Relaxed point defects in BiNbO4 (Pnna)

Each is one defect in a periodic cell, named by the atoms that it adds and removes. Nearby atoms may have rearranged, and its site needn't be the most stable one. Unless it was free, the lattice is the bulk crystal's, which may come from another functional.

Nb in place of one O atom (Bi16Nb17O63, charge +7), loosely relaxed in r2SCAN:
96
Lattice="11.42 0 0 5.71 0 -10.031 0 11.7281 0" pbc="T T T"
O 12.09 2.062 -9.866
O 14.976 2.325 -9.921
O 10.566 9.583 -9.943
O 6.385 2.176 -9.829
O 16.141 9.389 -9.831
O 13.676 4.7 -9.739
O 6.077 7.005 -9.56
O 11.779 7.035 -9.566
O 7.965 4.684 -9.542
Nb 7.936 2.817 -9.04
Nb 6.53 8.818 -8.995
Bi 9.923 5.925 -8.88
Bi 15.493 5.865 -8.931
Nb 13.253 3.045 -8.791
Nb 12.351 8.745 -8.753
Bi 15.768 11.583 -8.803
Bi 10.204 11.661 -8.601
O 6.268 10.675 -8.227
O 12.061 10.669 -8.032
O 13.69 8.046 -7.677
O 7.841 8.214 -7.699
O 14.033 1.593 -7.558
O 11.948 3.756 -7.58
O 7.873 1.575 -7.476
O 14.691 4.084 -7.451
O 10.736 8.278 -7.476
O 9.055 3.743 -7.367
O 5.202 8.109 -7.291
O 5.152 1.034 -7.151
O 14.768 10.579 -7.19
O 9.036 10.67 -7.082
O 11.025 1.165 -7.029
O 5.979 3.753 -6.964
Nb 4.263 2.67 -6.655
Bi 6.848 6.606 -6.499
Bi 7.038 11.559 -6.409
Bi 12.971 11.71 -6.363
Nb 3.744 8.834 -6.271
Nb 9.451 8.888 -6.263
Nb 10.839 2.894 -6.105
Nb 7.627 3.282 -6.09
Bi 12.823 5.84 -6.122
O 8.869 7.049 -5.639
O 3.267 7.079 -5.467
O 10.884 4.767 -5.433
O 7.594 9.394 -5.244
O 13.357 9.512 -5.219
O 9.33 2.39 -4.992
O 12.27 2.36 -4.98
O 3.778 2.464 -4.92
O 4.789 9.534 -4.885
O 6.826 2.045 -4.822
O 10.488 9.514 -4.831
O 7.893 4.574 -4.711
O 11.717 7.114 -4.7
O 5.994 7.038 -4.599
O 13.689 4.823 -4.431
Bi 9.837 5.985 -4.035
Nb 12.354 8.74 -3.811
Nb 6.579 8.785 -3.77
Bi 4.39 0.019 -3.652
Nb 2.108 3.049 -3.568
Bi 3.968 6.345 -3.614
Bi 10.123 11.599 -3.541
Nb 7.95 2.804 -3.282
O 2.443 1.142 -3.046
O 2.354 7.868 -2.859
O 11.956 10.514 -2.92
O 6.258 10.551 -2.941
O 7.938 8.06 -2.697
O 8.248 1.131 -2.565
O 9.515 3.67 -2.545
O 3.702 3.605 -2.441
O 5.039 8.061 -2.429
O 10.85 8.054 -2.383
O 6.599 3.631 -2.254
O 12.339 3.541 -2.234
O 3.381 10.497 -2.21
O 9.069 10.486 -2.058
O 5.295 1.135 -2.039
O 11.016 1.103 -1.95
Bi 1.572 11.707 -1.461
Nb 4.996 2.913 -1.276
Nb 9.446 8.677 -1.324
Bi 6.966 5.949 -1.167
Nb 3.757 8.82 -1.201
Bi 7.143 11.473 -1.241
Nb 10.588 2.844 -1.089
Bi 1.272 5.819 -1.081
O 8.905 6.942 -0.562
O 3.277 7.008 -0.474
O 1.923 9.383 -0.367
O 5.162 4.627 -0.279
O 10.903 4.65 -0.301
O 7.64 9.377 -0.198
O 3.586 2.067 -0.021

Nb in place of one O atom (Bi16Nb17O63, charge -1), loosely relaxed in r2SCAN:
96
Lattice="11.42 0 0 5.71 0 -10.031 0 11.7281 0" pbc="T T T"
O 6.561 1.958 -10.005
Bi 10.17 11.483 -10.016
O 9.502 2.178 -9.771
O 15.147 2.246 -9.799
O 8.186 4.672 -9.559
O 13.837 4.697 -9.551
O 6.168 7.002 -9.581
O 11.905 6.968 -9.629
Bi 15.723 5.9 -8.871
Bi 10.077 5.951 -8.89
Nb 13.369 2.919 -8.757
Nb 7.538 3 -8.76
Nb 6.525 8.862 -8.812
Bi 15.633 0.064 -8.706
Nb 12.298 8.767 -8.749
O 6.183 10.696 -8.105
O 13.702 1.128 -7.934
O 11.984 10.444 -7.888
Nb 9.269 0.953 -7.85
O 10.583 8.09 -7.654
O 12.028 3.53 -7.58
O 13.541 8.021 -7.556
O 4.924 8.144 -7.559
O 6.308 3.675 -7.513
O 7.737 8.222 -7.514
O 9.16 3.184 -7.378
O 14.831 3.688 -7.341
O 9.086 10.705 -7.202
O 5.072 1.256 -7.131
O 14.778 10.582 -7.091
O 10.875 1.091 -6.713
Bi 6.887 0.205 -6.354
Nb 9.41 8.997 -6.399
Bi 12.842 11.596 -6.381
Nb 3.74 8.813 -6.256
Nb 4.759 3.049 -6.225
Nb 10.607 2.977 -6.093
Bi 12.926 5.86 -6.093
Bi 7.184 5.966 -6.145
O 10.947 4.829 -5.5
O 9.035 7.096 -5.523
O 5.248 4.778 -5.431
O 3.342 7.037 -5.394
O 6.544 2.31 -5.107
O 10.662 9.535 -5.108
O 13.468 9.473 -5.111
O 12.294 2.383 -4.979
O 4.92 9.476 -4.964
O 7.837 9.484 -5.001
O 3.733 2.335 -4.789
O 9.507 2.461 -4.658
O 6.179 7.081 -4.657
O 11.848 7.101 -4.717
O 8.091 4.774 -4.583
O 13.785 4.769 -4.437
Bi 9.997 6.056 -3.966
Nb 7.657 2.997 -3.75
Bi 4.325 5.911 -3.848
Nb 6.609 8.841 -3.765
Nb 12.269 8.858 -3.775
Bi 4.298 0.021 -3.676
Bi 9.981 0.058 -3.649
Nb 13.448 2.938 -3.619
O 8.038 1.19 -3.026
O 11.861 10.583 -3.012
O 6.141 10.571 -2.882
O 2.405 1.156 -2.817
O 2.013 7.897 -2.574
O 4.914 7.985 -2.614
O 10.579 8.141 -2.632
O 6.38 3.718 -2.526
O 7.743 8.026 -2.486
O 12.158 3.569 -2.363
O 3.526 3.72 -2.286
O 9.178 3.697 -2.259
O 3.241 10.352 -2.347
O 5.251 1.296 -2.213
O 9.011 10.533 -2.195
O 10.811 1.178 -2.052
Bi 7.176 0.043 -1.365
Nb 3.612 8.636 -1.433
Nb 9.373 8.8 -1.301
Nb 10.497 2.92 -1.214
Nb 4.86 2.986 -1.199
Bi 1.483 11.67 -1.228
Bi 1.416 5.775 -1.064
Bi 7.21 5.807 -1.122
O 3.331 6.893 -0.467
O 9.09 6.971 -0.461
O 5.334 4.677 -0.331
O 11.049 4.594 -0.217
O 1.971 9.353 -0.182
O 6.613 2.254 -0.147
O 4.804 9.275 -0.069
O 7.71 9.467 -0.105
O 10.564 9.457 -0.014

Nb in place of one O atom (Bi16Nb17O63, charge -3), loosely relaxed in r2SCAN:
96
Lattice="11.42 0 0 5.71 0 -10.031 0 11.7281 0" pbc="T T T"
O 6.517 1.92 -10.017
O 16.322 9.476 -10.024
O 15.133 2.235 -9.875
Bi 9.889 0.108 -9.811
O 11.92 7.033 -9.677
O 13.807 4.723 -9.592
O 6.16 7.019 -9.578
O 8.187 4.733 -9.314
Bi 10.14 5.907 -8.859
Bi 15.726 5.913 -8.889
Nb 7.671 2.791 -8.754
Nb 13.402 2.923 -8.827
Bi 15.659 0.043 -8.721
Nb 12.24 8.829 -8.746
Nb 6.547 8.867 -8.733
O 13.666 1.101 -8.03
O 6.133 10.624 -7.941
O 11.979 10.471 -7.819
O 10.603 8.013 -7.66
O 12.025 3.471 -7.634
O 4.884 8.093 -7.574
O 6.371 3.566 -7.523
O 7.69 8.076 -7.45
O 13.497 8.054 -7.546
Nb 9.065 0.777 -7.354
O 9.257 3.039 -7.391
O 14.838 3.675 -7.426
O 9.026 10.477 -7.253
O 5.026 1.246 -7.161
O 14.788 10.581 -7.108
O 10.844 0.949 -6.472
Nb 9.417 8.891 -6.362
Bi 12.895 11.629 -6.353
Nb 4.793 3.047 -6.31
Nb 3.692 8.796 -6.291
Bi 7.176 5.916 -6.179
Nb 10.7 2.924 -6.121
Bi 12.877 5.905 -6.141
Bi 6.662 0.099 -6.032
O 5.218 4.786 -5.468
O 10.938 4.791 -5.49
O 3.293 7.025 -5.455
O 9.011 7.041 -5.475
O 6.546 2.313 -5.099
O 12.4 2.404 -5.055
O 10.648 9.495 -5.091
O 13.453 9.474 -5.104
O 4.869 9.396 -4.954
O 7.775 9.533 -5.011
O 3.755 2.271 -4.878
O 9.526 2.415 -4.659
O 8.159 4.731 -4.653
O 11.847 7.078 -4.686
O 6.208 7.051 -4.645
O 13.773 4.79 -4.544
Bi 4.268 5.889 -3.883
Bi 10.004 5.985 -3.947
Nb 7.728 2.976 -3.791
Nb 6.578 8.801 -3.768
Bi 9.925 0.051 -3.664
Nb 2.102 2.954 -3.655
Nb 12.279 8.842 -3.735
Bi 4.27 11.724 -3.716
O 8.031 1.181 -2.964
O 11.862 10.585 -3.044
O 6.085 10.539 -2.874
O 2.395 1.192 -2.812
O 3.687 3.829 -2.611
O 6.498 3.856 -2.625
O 10.574 8.169 -2.61
O 2.024 7.938 -2.513
O 4.944 7.986 -2.519
O 7.766 8.079 -2.493
O 12.238 3.573 -2.384
O 5.314 1.316 -2.339
O 9.261 3.703 -2.311
O 3.22 10.359 -2.288
O 10.852 1.207 -2.133
O 9.004 10.586 -2.11
Bi 7.03 0.056 -1.36
Nb 4.954 3.067 -1.388
Nb 3.68 8.722 -1.332
Nb 9.391 8.848 -1.269
Nb 10.56 2.922 -1.239
Bi 7.208 5.89 -1.163
Bi 1.455 11.685 -1.246
Bi 1.52 5.761 -0.924
O 5.312 4.778 -0.475
O 9.099 7.014 -0.446
O 3.355 6.981 -0.329
O 6.602 2.338 -0.244
O 3.652 2.464 -0.187
O 11.052 4.613 -0.247
O 2.007 9.387 -0.067
O 7.729 9.482 -0.065
O 4.842 9.475 -0.032

Nb in place of one O atom (Bi16Nb17O63, charge +2, atomic moments summing to 0.8 μB), loosely relaxed in r2SCAN:
96
Lattice="11.42 0 0 5.71 0 -10.031 0 11.7281 0" pbc="T T T"
O 10.65 9.485 -10.01
O 13.552 9.524 -10.016
O 9.567 2.343 -9.938
O 15.266 2.256 -9.891
O 8.122 4.634 -9.702
O 13.875 4.729 -9.676
O 11.923 7.04 -9.684
O 7.725 9.756 -9.701
O 6.198 6.97 -9.647
Bi 10.551 0.228 -9.196
O 7.173 1.278 -9.175
Bi 10.139 5.955 -8.955
Bi 15.702 5.78 -8.949
Nb 13.404 2.967 -8.847
Nb 12.326 8.813 -8.776
Bi 15.599 0.037 -8.658
Nb 7.866 3.059 -8.654
Nb 6.368 8.65 -8.669
Nb 7.911 11.318 -8.37
O 13.705 1.141 -8.042
O 11.861 10.486 -7.87
O 6.041 10.533 -7.801
O 6.36 3.619 -7.698
O 12.068 3.626 -7.723
O 10.604 7.97 -7.608
O 4.817 8.086 -7.589
O 14.892 3.711 -7.483
O 13.453 8.059 -7.475
O 9.184 3.431 -7.376
O 7.681 8.089 -7.425
O 9.115 10.486 -7.171
O 5.06 1.209 -7.099
O 10.963 1.165 -7.149
O 14.697 10.593 -7.071
Bi 12.809 11.712 -6.413
Nb 4.76 3.022 -6.307
Nb 9.464 8.77 -6.315
Nb 10.693 2.853 -6.198
Bi 12.921 5.853 -6.179
Nb 3.626 8.824 -6.189
Bi 7.154 5.933 -6.139
Bi 6.607 0.134 -5.855
O 10.994 4.751 -5.573
O 5.247 4.76 -5.496
O 3.339 7.018 -5.404
O 9.01 7.05 -5.404
O 6.564 2.355 -5.265
O 12.32 2.293 -5.121
O 10.644 9.461 -5.051
O 4.912 9.401 -4.975
O 13.484 9.46 -5.021
O 7.797 9.561 -4.965
O 3.728 2.3 -4.898
O 9.518 2.345 -4.836
O 8.176 4.719 -4.677
O 11.932 7.017 -4.654
O 6.207 7.023 -4.562
O 13.789 4.733 -4.55
Bi 10.058 5.868 -3.984
Nb 7.66 2.991 -3.86
Bi 4.333 5.869 -3.881
Nb 13.457 2.958 -3.72
Nb 6.596 8.825 -3.742
Nb 12.231 8.762 -3.743
Bi 9.911 11.722 -3.736
Bi 4.244 11.705 -3.634
O 7.986 1.158 -3.143
O 11.824 10.602 -3.089
O 2.357 1.178 -2.909
O 6.052 10.501 -2.807
O 6.352 3.743 -2.742
O 10.571 8.089 -2.633
O 3.545 3.687 -2.469
O 4.856 8.035 -2.512
O 12.147 3.514 -2.445
O 9.094 3.733 -2.405
O 7.717 8.091 -2.412
O 1.946 8.185 -2.345
O 5.241 1.212 -2.184
O 9.021 10.547 -2.184
O 10.832 1.2 -2.131
O 3.246 10.551 -2.009
Bi 1.334 11.652 -1.508
Bi 7.113 0.07 -1.419
Nb 10.408 2.978 -1.385
Nb 4.902 3.028 -1.333
Nb 9.426 8.822 -1.289
Bi 1.453 5.849 -1.16
Bi 7.225 5.917 -1.216
Nb 3.738 8.796 -1.247
O 5.293 4.803 -0.554
O 11.055 4.602 -0.41
O 9.092 7.017 -0.45
O 6.711 2.403 -0.318
O 3.246 7.08 -0.319
O 10.706 9.473 -0.078

Nb in place of one O atom (Bi16Nb17O63, charge +4, atomic moments summing to 0.8 μB), loosely relaxed in r2SCAN:
96
Lattice="11.42 0 0 5.71 0 -10.031 0 11.7281 0" pbc="T T T"
O 6.46 2.189 -10.011
O 12.157 2.2 -9.991
O 15.037 2.216 -9.982
O 16.216 9.456 -9.918
O 10.566 9.571 -9.928
O 13.784 4.678 -9.628
O 6.091 6.999 -9.576
O 11.813 7.05 -9.619
O 7.973 4.722 -9.482
Nb 7.947 2.824 -9.074
Bi 15.601 5.803 -8.861
Bi 9.962 5.91 -8.871
Nb 6.496 8.784 -8.853
Nb 13.41 2.891 -8.794
Nb 12.34 8.75 -8.756
Bi 15.63 11.652 -8.76
Bi 10.171 11.653 -8.593
O 6.199 10.637 -8.087
O 13.814 1.149 -7.911
O 11.921 10.558 -7.9
O 9.51 3.576 -7.621
O 13.565 8.024 -7.562
O 7.807 8.182 -7.6
O 7.839 1.566 -7.52
O 12.277 3.65 -7.456
O 15.015 3.686 -7.495
O 10.642 8.169 -7.528
O 5.044 8.097 -7.437
O 14.716 10.517 -7.184
O 5.079 1.064 -7.114
O 8.97 10.672 -7.092
O 10.986 1.099 -6.991
O 6.126 4.117 -6.887
Bi 7.025 11.537 -6.354
Nb 4.744 2.749 -6.34
Nb 7.902 3.295 -6.255
Bi 7.048 6.316 -6.299
Nb 3.745 8.818 -6.274
Nb 9.451 8.875 -6.274
Bi 12.914 11.705 -6.344
Nb 10.823 2.933 -6.233
Bi 12.864 5.86 -6.111
O 10.929 4.761 -5.437
O 3.301 7.066 -5.409
O 8.952 7.131 -5.446
O 6.459 2.309 -5.061
O 7.658 9.472 -5.131
O 13.431 9.494 -5.11
O 12.312 2.286 -5.006
O 9.381 2.367 -4.983
O 4.882 9.543 -4.973
O 10.586 9.544 -4.948
O 3.709 2.414 -4.83
O 8.031 4.737 -4.722
O 11.776 7.098 -4.687
O 13.754 4.814 -4.458
O 6.015 6.996 -4.491
Bi 9.935 5.941 -3.952
Nb 12.328 8.77 -3.78
Nb 13.449 3.021 -3.653
Nb 6.556 8.788 -3.732
Bi 4.27 0.021 -3.593
Nb 7.814 2.915 -3.614
Bi 10.029 11.647 -3.624
Bi 3.977 6.351 -3.533
O 8.07 1.114 -2.946
O 2.397 1.176 -2.902
O 6.161 10.544 -2.899
O 11.893 10.531 -2.929
O 2.266 7.861 -2.756
O 6.439 3.655 -2.465
O 9.284 3.679 -2.453
O 7.826 8.077 -2.549
O 10.733 8.08 -2.455
O 4.914 8.156 -2.474
O 12.153 3.628 -2.411
O 3.533 3.677 -2.324
O 10.934 1.138 -2.07
O 5.257 1.151 -2.066
O 3.279 10.522 -2.128
O 9.035 10.526 -2.102
Bi 1.423 11.724 -1.406
Bi 7.142 11.663 -1.374
Nb 4.958 2.984 -1.329
Nb 9.424 8.73 -1.275
Nb 10.544 2.899 -1.221
Bi 1.311 5.811 -1.062
Bi 7.108 5.871 -1.099
Nb 3.687 8.842 -1.141
O 3.293 6.989 -0.454
O 8.973 6.989 -0.428
O 10.924 4.64 -0.312
O 5.221 4.663 -0.304
O 1.928 9.381 -0.226
O 7.707 9.482 -0.075
O 3.657 2.062 0

Nb in place of one O atom (Bi16Nb17O63, charge +6, atomic moments summing to 0.9 μB), loosely relaxed in r2SCAN:
96
Lattice="11.42 0 0 5.71 0 -10.031 0 11.7281 0" pbc="T T T"
O 9.312 2.113 -9.987
O 12.106 2.078 -9.867
O 6.376 2.166 -9.887
O 14.982 2.301 -9.938
O 10.546 9.579 -9.927
O 16.128 9.39 -9.82
O 13.692 4.695 -9.742
O 6.058 7.011 -9.573
O 11.789 7.042 -9.578
O 7.934 4.721 -9.455
Nb 7.873 2.829 -9.01
Nb 6.519 8.812 -8.968
Bi 9.942 5.924 -8.868
Bi 15.496 5.87 -8.929
Nb 13.297 3.024 -8.796
Nb 12.351 8.761 -8.762
Bi 15.76 11.602 -8.792
Bi 10.189 11.676 -8.595
O 6.26 10.671 -8.218
O 12.052 10.671 -8.027
O 13.686 8.064 -7.676
O 7.831 8.193 -7.688
O 14.06 1.568 -7.561
O 7.905 1.501 -7.501
O 12.048 3.762 -7.543
O 14.745 4.059 -7.471
O 10.734 8.262 -7.483
O 9.278 3.668 -7.38
O 5.192 8.099 -7.29
O 14.776 10.58 -7.183
O 5.174 1.04 -7.15
O 9.035 10.66 -7.077
O 11.056 1.155 -7.033
O 5.976 3.787 -6.907
Nb 4.317 2.688 -6.621
Bi 12.974 0.002 -6.361
Bi 6.869 6.559 -6.449
Bi 7.023 11.547 -6.385
Nb 3.746 8.834 -6.27
Nb 9.453 8.879 -6.267
Nb 7.71 3.213 -6.19
Nb 10.833 2.908 -6.149
Bi 12.818 5.846 -6.1
O 8.886 7.033 -5.648
O 3.276 7.079 -5.46
O 10.932 4.744 -5.375
O 7.607 9.378 -5.225
O 13.363 9.499 -5.208
O 9.358 2.348 -5.005
O 12.307 2.343 -5.002
O 6.782 2.001 -4.89
O 3.783 2.478 -4.892
O 4.797 9.544 -4.888
O 7.932 4.594 -4.765
O 10.493 9.499 -4.84
O 11.711 7.112 -4.685
O 5.996 7.035 -4.577
O 13.713 4.834 -4.425
Bi 9.805 5.937 -4.03
Nb 12.343 8.742 -3.807
Nb 6.571 8.793 -3.757
Bi 4.375 0.025 -3.632
Nb 2.08 3.044 -3.591
Bi 3.953 6.345 -3.597
Bi 10.092 11.63 -3.568
Nb 7.867 2.842 -3.4
O 2.441 1.153 -3.015
O 11.943 10.53 -2.943
O 6.256 10.568 -2.938
O 2.342 7.861 -2.845
O 7.926 8.066 -2.684
O 8.226 1.158 -2.647
O 9.448 3.675 -2.552
O 3.649 3.617 -2.4
O 5.027 8.079 -2.423
O 10.844 8.074 -2.368
O 6.539 3.61 -2.303
O 12.287 3.557 -2.276
O 3.362 10.499 -2.197
O 9.072 10.505 -2.066
O 5.27 1.127 -2.007
O 10.995 1.115 -1.993
Bi 1.533 11.713 -1.461
Nb 9.44 8.696 -1.317
Bi 7.162 11.54 -1.269
Nb 4.948 2.915 -1.249
Bi 6.974 5.934 -1.165
Nb 3.74 8.823 -1.19
Nb 10.551 2.864 -1.146
Bi 1.282 5.808 -1.059
O 8.9 6.955 -0.553
O 3.283 7.002 -0.46
O 1.909 9.373 -0.351
O 5.176 4.64 -0.28
O 10.894 4.648 -0.306
O 7.63 9.404 -0.201

Nb in place of one O atom (Bi16Nb17O63, charge -2, atomic moments summing to 0.9 μB), loosely relaxed in r2SCAN:
96
Lattice="11.42 0 0 5.71 0 -10.031 0 11.7281 0" pbc="T T T"
O 16.317 9.48 -10.016
O 15.137 2.238 -9.874
Bi 9.901 0.124 -9.828
O 11.908 7.031 -9.668
O 13.809 4.721 -9.586
O 6.159 7.022 -9.574
O 8.198 4.706 -9.395
Bi 10.134 5.911 -8.874
Bi 15.72 5.917 -8.887
Nb 7.645 2.855 -8.76
Nb 13.399 2.918 -8.83
Bi 15.661 0.039 -8.723
Nb 12.252 8.837 -8.748
Nb 6.548 8.866 -8.734
O 13.684 1.104 -8.023
O 6.138 10.631 -7.946
O 11.988 10.467 -7.808
O 12.034 3.472 -7.633
O 10.604 8.016 -7.638
O 13.503 8.05 -7.555
O 4.893 8.095 -7.567
O 6.403 3.572 -7.52
O 7.698 8.088 -7.451
O 9.27 3.019 -7.442
O 14.864 3.666 -7.427
Nb 9.103 0.743 -7.342
O 9.042 10.486 -7.256
O 5.069 1.25 -7.171
O 14.802 10.581 -7.107
O 10.871 0.946 -6.479
Nb 9.423 8.875 -6.353
Nb 4.777 3.035 -6.28
Nb 3.695 8.792 -6.287
Bi 12.919 11.626 -6.349
Bi 7.169 5.934 -6.168
Nb 10.693 2.922 -6.123
Bi 12.874 5.902 -6.14
Bi 6.634 0.076 -6.037
O 5.226 4.773 -5.464
O 10.915 4.799 -5.515
O 3.294 7.018 -5.456
O 8.998 7.06 -5.451
O 6.541 2.304 -5.099
O 12.388 2.422 -5.059
O 10.63 9.488 -5.072
O 13.446 9.469 -5.108
O 7.761 9.546 -5.016
O 3.741 2.266 -4.884
O 4.86 9.397 -4.946
O 9.523 2.43 -4.682
O 8.148 4.736 -4.651
O 11.845 7.075 -4.682
O 6.194 7.053 -4.64
O 13.774 4.785 -4.542
Bi 4.268 5.897 -3.882
Bi 10.003 5.975 -3.943
Nb 7.72 2.977 -3.793
Nb 6.578 8.806 -3.762
Nb 12.281 8.835 -3.734
Bi 4.253 11.706 -3.701
Bi 9.947 0.037 -3.647
Nb 2.077 2.962 -3.644
O 8.035 1.178 -2.984
O 11.858 10.584 -3.041
O 6.078 10.538 -2.867
O 2.386 1.193 -2.817
O 3.674 3.816 -2.595
O 6.492 3.835 -2.616
O 10.584 8.16 -2.596
O 2.027 7.935 -2.516
O 4.94 7.988 -2.518
O 7.769 8.081 -2.494
O 12.221 3.598 -2.391
O 5.304 1.303 -2.326
O 9.255 3.704 -2.32
O 3.208 10.364 -2.279
O 10.856 1.213 -2.128
O 9.006 10.585 -2.109
Bi 7.05 0.058 -1.374
Nb 4.946 3.061 -1.386
Nb 3.684 8.723 -1.323
Nb 9.396 8.842 -1.266
Nb 10.549 2.932 -1.237
Bi 7.206 5.888 -1.154
Bi 1.439 11.69 -1.246
Bi 1.493 5.794 -0.96
O 5.31 4.767 -0.47
O 9.09 7.017 -0.44
O 3.341 6.979 -0.338
O 6.613 2.332 -0.246
O 3.669 2.416 -0.171
O 11.048 4.62 -0.249
O 2.005 9.391 -0.068
O 7.731 9.49 -0.064
O 0.83 1.96 -0.005
O 4.844 9.468 -0.025

Nb in place of one O atom (Bi16Nb17O63, charge -4, atomic moments summing to 0.9 μB), loosely relaxed in r2SCAN:
96
Lattice="11.42 0 0 5.71 0 -10.031 0 11.7281 0" pbc="T T T"
O 6.504 1.927 -10.018
O 15.11 2.206 -9.952
O 16.31 9.474 -10.014
Bi 9.858 0.137 -9.775
O 11.913 7.032 -9.662
O 13.804 4.723 -9.627
O 6.143 7.021 -9.579
O 8.173 4.734 -9.328
Bi 10.121 5.904 -8.857
Bi 15.703 5.921 -8.9
Nb 13.469 2.917 -8.833
Bi 15.685 0.025 -8.723
Nb 7.681 2.788 -8.739
Nb 12.244 8.832 -8.738
Nb 6.546 8.866 -8.736
O 13.681 1.079 -8.053
O 6.14 10.611 -7.949
O 12.002 10.458 -7.783
O 12.051 3.427 -7.633
O 10.614 8.014 -7.642
O 13.513 8.037 -7.559
O 9.296 3.042 -7.457
O 6.385 3.567 -7.513
O 14.859 3.68 -7.453
O 4.909 8.085 -7.544
O 7.713 8.075 -7.471
Nb 9.073 0.817 -7.288
O 4.988 1.251 -7.16
O 9.041 10.49 -7.235
O 14.805 10.557 -7.131
O 10.902 0.922 -6.434
Nb 9.416 8.895 -6.363
Nb 4.806 3.034 -6.3
Nb 3.69 8.788 -6.286
Bi 12.93 11.645 -6.343
Nb 10.767 2.921 -6.159
Bi 7.159 5.931 -6.183
Bi 12.867 5.898 -6.129
Bi 6.701 0.123 -6.005
O 5.199 4.795 -5.473
O 10.91 4.795 -5.496
O 8.996 7.044 -5.476
O 3.282 7.023 -5.446
O 6.48 2.305 -5.07
O 10.63 9.486 -5.068
O 13.444 9.474 -5.122
O 12.346 2.433 -4.962
O 7.759 9.513 -5.025
O 3.696 2.279 -4.897
O 4.848 9.397 -4.93
O 9.408 2.323 -4.797
O 8.142 4.736 -4.665
O 11.84 7.072 -4.68
O 6.201 7.055 -4.639
O 13.766 4.799 -4.525
Bi 4.259 5.876 -3.871
Bi 9.983 5.976 -3.949
Nb 7.744 2.973 -3.803
Nb 6.569 8.804 -3.766
Bi 9.888 0.085 -3.715
Nb 12.275 8.846 -3.735
Bi 4.279 11.709 -3.716
Nb 2.138 2.95 -3.618
O 11.892 10.582 -3.045
O 8.04 1.203 -2.923
O 6.093 10.547 -2.874
O 2.411 1.181 -2.793
O 3.696 3.842 -2.592
O 6.489 3.859 -2.63
O 10.588 8.169 -2.593
O 2.042 7.953 -2.527
O 4.959 7.987 -2.492
O 7.771 8.088 -2.498
O 9.304 3.695 -2.398
O 5.309 1.304 -2.341
O 12.263 3.598 -2.344
O 3.249 10.37 -2.272
O 10.882 1.217 -2.178
O 9.006 10.59 -2.118
Nb 4.998 3.059 -1.368
Bi 7.011 0.073 -1.335
Nb 10.586 2.916 -1.268
Nb 3.687 8.728 -1.317
Nb 9.387 8.867 -1.283
Bi 7.19 5.91 -1.169
Bi 1.446 11.69 -1.25
Bi 1.497 5.755 -0.929
O 5.301 4.788 -0.466
O 9.079 7.026 -0.454
O 11.027 4.625 -0.253
O 3.345 6.984 -0.325
O 6.581 2.336 -0.249
O 3.648 2.444 -0.193
O 1.999 9.388 -0.08
O 7.721 9.491 -0.061
O 4.843 9.467 -0.007

Nb in place of one Bi atom (Bi15Nb17O64, charge +2), loosely relaxed in r2SCAN:
96
Lattice="11.42 0 0 5.71 0 -10.031 0 11.7281 0" pbc="T T T"
O 6.514 2.243 -10.004
O 15.116 2.256 -9.98
O 7.759 9.476 -10.011
O 10.579 9.477 -9.986
O 16.335 9.547 -9.953
O 9.361 2.198 -9.949
O 8.066 4.706 -9.615
O 13.839 4.711 -9.63
O 6.204 7.023 -9.626
O 11.852 7.016 -9.633
Bi 9.988 5.836 -8.957
Bi 15.706 5.888 -8.96
Nb 7.733 2.945 -8.783
Nb 13.423 2.924 -8.804
Nb 6.54 8.776 -8.784
Nb 12.272 8.798 -8.802
Bi 15.705 0.016 -8.634
Bi 9.998 11.714 -8.641
O 13.859 1.166 -7.935
O 11.839 10.566 -7.948
O 8.063 1.134 -7.768
O 6.217 10.597 -7.776
O 9.403 3.613 -7.576
O 4.868 8.121 -7.588
O 12.268 3.641 -7.506
O 15.126 3.596 -7.511
O 10.568 8.139 -7.517
O 13.426 8.078 -7.51
O 6.577 3.532 -7.395
O 7.695 8.19 -7.4
O 10.998 1.172 -7.163
O 14.691 10.548 -7.174
O 5.331 1.029 -7.005
O 8.94 10.693 -7.025
Nb 7.137 11.724 -6.487
Bi 12.846 11.727 -6.417
Nb 4.893 2.904 -6.293
Nb 10.608 2.942 -6.291
Nb 3.67 8.788 -6.291
Nb 9.384 8.825 -6.293
Bi 7.138 5.861 -6.113
Bi 12.849 5.864 -6.142
O 10.959 4.734 -5.454
O 3.324 6.992 -5.462
O 5.364 4.593 -5.333
O 8.914 7.135 -5.34
O 6.834 1.585 -5.143
O 12.307 2.251 -5.108
O 13.395 9.465 -5.11
O 7.457 10.143 -5.148
O 9.493 2.234 -4.958
O 4.793 9.504 -4.972
O 3.791 2.239 -4.915
O 10.486 9.499 -4.925
O 8.134 4.639 -4.654
O 6.14 7.091 -4.66
O 13.856 4.702 -4.611
O 11.832 7.032 -4.623
Bi 4.304 5.86 -3.918
Bi 9.968 5.868 -3.92
Nb 7.756 2.82 -3.813
Nb 13.433 2.934 -3.773
Nb 12.265 8.791 -3.772
Nb 6.519 8.903 -3.812
Bi 4.289 0.012 -3.63
Bi 9.983 11.717 -3.628
O 2.411 1.16 -2.928
O 11.871 10.574 -2.945
O 8.163 1.171 -2.809
O 6.116 10.562 -2.822
O 6.427 3.454 -2.676
O 7.854 8.277 -2.686
O 3.615 3.648 -2.466
O 9.289 3.569 -2.548
O 12.207 3.611 -2.513
O 2.07 8.101 -2.52
O 10.66 8.093 -2.472
O 4.99 8.165 -2.55
O 10.987 1.174 -2.103
O 3.282 10.544 -2.114
O 5.217 1.113 -2.022
O 9.056 10.612 -2.025
Bi 1.424 11.725 -1.42
Nb 4.821 2.891 -1.259
Nb 10.548 2.929 -1.288
Nb 3.725 8.796 -1.285
Nb 9.457 8.838 -1.254
Bi 7.137 11.724 -1.33
Bi 1.43 5.86 -1.17
Bi 7.136 5.861 -1.106
O 10.951 4.731 -0.477
O 3.329 6.99 -0.482
O 5.295 4.668 -0.428
O 8.986 7.056 -0.437
O 7.738 9.469 -0.055
O 6.535 2.249 -0.049
